Relaxed surfaces of Ti7As4C5 (R-3m)

Miller indices refer to the conventional cell with roughly a = 3.1 Å, c = 72.5 Å. A slab's termination, or an adsorbate's site, needn't be the most stable one. Unless it was free, the lattice is the bulk crystal's, which may come from another functional.

A (0001) slab (4 As, 5 C and 7 Ti atoms), relaxed in r2SCAN with the first 8 atoms held:
16
Lattice="3.1786 0 0 -1.5893 2.7527 0 0 0 35.9997" pbc="T T F"
As 0 0 5.841
Ti 1.589 0.918 7.892
C 0 1.835 8.975
Ti 0 0 10.241
C 1.589 0.918 11.508
Ti 0 1.835 12.586
As 0 0 14.382
As 0 0 16.678
Ti 1.589 0.918 18.462
C 0 1.835 19.532
Ti 0 0 20.844
C 1.589 0.918 22.03
Ti 0 1.835 23.226
C 0 0 24.536
Ti 1.589 0.918 25.602
As 0 1.835 27.662

A (0001) slab with F added as an adsorbate (16 As, 20 C, 1 F and 28 Ti atoms), relaxed in r2SCAN with the first 32 atoms held:
65
Lattice="6.3572 0 0 -3.1786 5.5055 0 0 0 35.9997" pbc="T T F"
As 0 1.835 5.835
As 3.179 1.835 5.835
As -1.589 4.588 5.835
As 1.589 4.588 5.835
Ti 1.589 0.918 7.895
Ti 4.768 0.918 7.895
Ti 0 3.67 7.895
Ti 3.179 3.67 7.895
C 0 0 8.958
C 3.179 0 8.958
C -1.589 2.753 8.958
C 1.589 2.753 8.958
Ti 0 1.835 10.272
Ti 3.179 1.835 10.272
Ti -1.589 4.588 10.272
Ti 1.589 4.588 10.272
C 1.589 0.918 11.461
C 4.768 0.918 11.461
C 0 3.67 11.461
C 3.179 3.67 11.461
Ti 0 0 12.65
Ti 3.179 0 12.65
Ti -1.589 2.753 12.65
Ti 1.589 2.753 12.65
C 0 1.835 13.96
C 3.179 1.835 13.96
C -1.589 4.588 13.96
C 1.589 4.588 13.96
Ti 1.589 0.918 15.024
Ti 4.768 0.918 15.024
Ti 0 3.67 15.024
Ti 3.179 3.67 15.024
As 3.179 -0.001 16.815
As 6.356 -0.001 16.815
As -1.589 2.753 16.814
As 1.589 2.754 16.815
As 0.003 0.002 19.111
As 3.175 0.002 19.111
As 1.589 2.749 19.111
As -1.589 2.753 19.112
Ti -0.001 1.836 20.905
Ti 3.18 1.836 20.905
Ti -1.589 4.587 20.905
Ti 1.589 4.588 20.904
C 1.589 0.918 21.986
C 4.768 0.919 21.983
C -0.001 3.67 21.983
C 3.18 3.67 21.983
Ti -1.589 2.753 23.247
Ti 1.589 2.761 23.247
Ti 0.007 5.501 23.247
Ti 3.171 5.501 23.247
C 0.009 1.83 24.533
C 3.169 1.83 24.533
C -1.589 4.599 24.533
C 1.589 4.588 24.508
Ti 1.589 0.918 25.558
Ti 4.768 0.917 25.603
Ti 0 3.671 25.603
Ti 3.178 3.671 25.603
F 1.589 0.918 27.461
As -1.589 2.753 27.565
As 1.589 3.165 27.788
As 0.357 5.3 27.788
As 2.822 5.3 27.788

A (0001) slab with F added as an adsorbate (16 As, 20 C, 1 F and 28 Ti atoms), relaxed in r2SCAN with the first 32 atoms held:
65
Lattice="6.3572 0 0 -3.1786 5.5055 0 0 0 35.9997" pbc="T T F"
As 0 0 5.841
As 3.179 0 5.841
As -1.589 2.753 5.841
As 1.589 2.753 5.841
Ti 1.589 0.918 7.892
Ti 4.768 0.918 7.892
Ti 0 3.67 7.892
Ti 3.179 3.67 7.892
C 0 1.835 8.975
C 3.179 1.835 8.975
C -1.589 4.588 8.975
C 1.589 4.588 8.975
Ti 0 0 10.241
Ti 3.179 0 10.241
Ti -1.589 2.753 10.241
Ti 1.589 2.753 10.241
C 1.589 0.918 11.508
C 4.768 0.918 11.508
C 0 3.67 11.508
C 3.179 3.67 11.508
Ti 0 1.835 12.586
Ti 3.179 1.835 12.586
Ti -1.589 4.588 12.586
Ti 1.589 4.588 12.586
As 0 0 14.382
As 3.179 0 14.382
As -1.589 2.753 14.382
As 1.589 2.753 14.382
As 0 0 16.678
As 3.179 0 16.678
As -1.589 2.753 16.678
As 1.589 2.753 16.678
Ti 1.589 0.918 18.47
Ti 4.768 0.918 18.47
Ti 0 3.67 18.47
Ti 3.179 3.67 18.472
C 0 1.835 19.535
C 3.179 1.835 19.535
C -1.589 4.588 19.535
C 1.589 4.588 19.535
Ti 0 0.002 20.848
Ti 3.179 0 20.842
Ti -1.587 2.752 20.848
Ti 1.587 2.752 20.848
C 1.592 0.916 22.036
C 4.765 0.916 22.036
C 0 3.674 22.036
C 3.179 3.67 22.036
Ti 0 1.835 23.239
Ti 3.179 1.831 23.218
Ti -1.586 4.59 23.218
Ti 1.586 4.59 23.218
C 0 0.021 24.538
C 3.179 0 24.546
C -1.571 2.742 24.538
C 1.571 2.742 24.538
Ti 3.179 3.67 25.536
Ti 1.616 0.902 25.623
Ti 4.741 0.902 25.623
Ti 0 3.701 25.623
As 0 1.835 27.42
As 3.179 2.053 27.657
As -1.778 4.479 27.657
As 1.778 4.479 27.657
F 0 1.835 29.151

A (0001) slab with F added as an adsorbate (16 As, 20 C, 1 F and 28 Ti atoms), relaxed in r2SCAN with the first 32 atoms held:
65
Lattice="6.3572 0 0 -3.1786 5.5055 0 0 0 35.9997" pbc="T T F"
As 0 1.835 5.835
As 3.179 1.835 5.835
As -1.589 4.588 5.835
As 1.589 4.588 5.835
Ti 1.589 0.918 7.895
Ti 4.768 0.918 7.895
Ti 0 3.67 7.895
Ti 3.179 3.67 7.895
C 0 0 8.958
C 3.179 0 8.958
C -1.589 2.753 8.958
C 1.589 2.753 8.958
Ti 0 1.835 10.272
Ti 3.179 1.835 10.272
Ti -1.589 4.588 10.272
Ti 1.589 4.588 10.272
C 1.589 0.918 11.461
C 4.768 0.918 11.461
C 0 3.67 11.461
C 3.179 3.67 11.461
Ti 0 0 12.65
Ti 3.179 0 12.65
Ti -1.589 2.753 12.65
Ti 1.589 2.753 12.65
C 0 1.835 13.96
C 3.179 1.835 13.96
C -1.589 4.588 13.96
C 1.589 4.588 13.96
Ti 1.589 0.918 15.024
Ti 4.768 0.918 15.024
Ti 0 3.67 15.024
Ti 3.179 3.67 15.024
As 0 0 16.816
As 3.179 0 16.814
As -1.589 2.753 16.814
As 1.589 2.753 16.814
As 0 0 19.112
As 3.179 0.001 19.111
As 1.59 2.752 19.111
As 4.767 2.752 19.111
Ti 0 1.834 20.902
Ti 3.179 1.835 20.897
Ti -1.59 4.588 20.902
Ti 1.59 4.588 20.902
C 1.591 0.919 21.983
C 4.766 0.919 21.983
C 0 3.67 21.981
C 3.179 3.668 21.983
Ti 3.179 0.003 23.243
Ti 1.592 2.751 23.243
Ti 4.765 2.751 23.243
Ti 0 0 23.262
C 0 1.818 24.515
C 3.179 1.835 24.524
C -1.604 4.597 24.515
C 1.604 4.597 24.515
Ti 0 3.67 25.534
Ti 1.617 0.934 25.618
Ti 4.74 0.934 25.618
Ti 3.179 3.638 25.618
As 0 0 27.415
As -1.414 2.854 27.643
As 1.414 2.854 27.643
As 0 5.303 27.643
F 0 0 29.147

A (0001) slab (16 As, 20 C and 28 Ti atoms), relaxed in r2SCAN with the first 32 atoms held:
64
Lattice="6.3572 0 0 -3.1786 5.5055 0 0 0 35.9997" pbc="T T F"
As 0 1.835 5.835
As 3.179 1.835 5.835
As -1.589 4.588 5.835
As 1.589 4.588 5.835
Ti 1.589 0.918 7.895
Ti 4.768 0.918 7.895
Ti 0 3.67 7.895
Ti 3.179 3.67 7.895
C 0 0 8.958
C 3.179 0 8.958
C -1.589 2.753 8.958
C 1.589 2.753 8.958
Ti 0 1.835 10.272
Ti 3.179 1.835 10.272
Ti -1.589 4.588 10.272
Ti 1.589 4.588 10.272
C 1.589 0.918 11.461
C 4.768 0.918 11.461
C 0 3.67 11.461
C 3.179 3.67 11.461
Ti 0 0 12.65
Ti 3.179 0 12.65
Ti -1.589 2.753 12.65
Ti 1.589 2.753 12.65
C 0 1.835 13.96
C 3.179 1.835 13.96
C -1.589 4.588 13.96
C 1.589 4.588 13.96
Ti 1.589 0.918 15.024
Ti 4.768 0.918 15.024
Ti 0 3.67 15.024
Ti 3.179 3.67 15.024
As 0 0 16.815
As 3.178 0 16.815
As -1.589 2.753 16.815
As 1.589 2.753 16.815
As 0 0 19.115
As 3.179 0 19.115
As -1.589 2.753 19.114
As 1.589 2.753 19.115
Ti -0.001 1.835 20.902
Ti 3.179 1.835 20.902
Ti -1.589 4.587 20.902
Ti 1.589 4.588 20.904
C 1.589 0.918 21.986
C 4.768 0.918 21.986
C -0.001 3.67 21.986
C 3.179 3.67 21.986
Ti 0.001 0.001 23.258
Ti 3.178 0.001 23.258
Ti -1.589 2.753 23.257
Ti 1.589 2.751 23.258
C 0.003 1.834 24.522
C 3.176 1.834 24.522
C -1.589 4.591 24.522
C 1.589 4.588 24.517
Ti 1.589 0.918 25.614
Ti 4.768 0.918 25.601
Ti 0 3.67 25.601
Ti 3.179 3.67 25.601
As -1.589 2.753 27.653
As 1.589 2.798 27.66
As 0.039 5.483 27.66
As 3.14 5.483 27.66
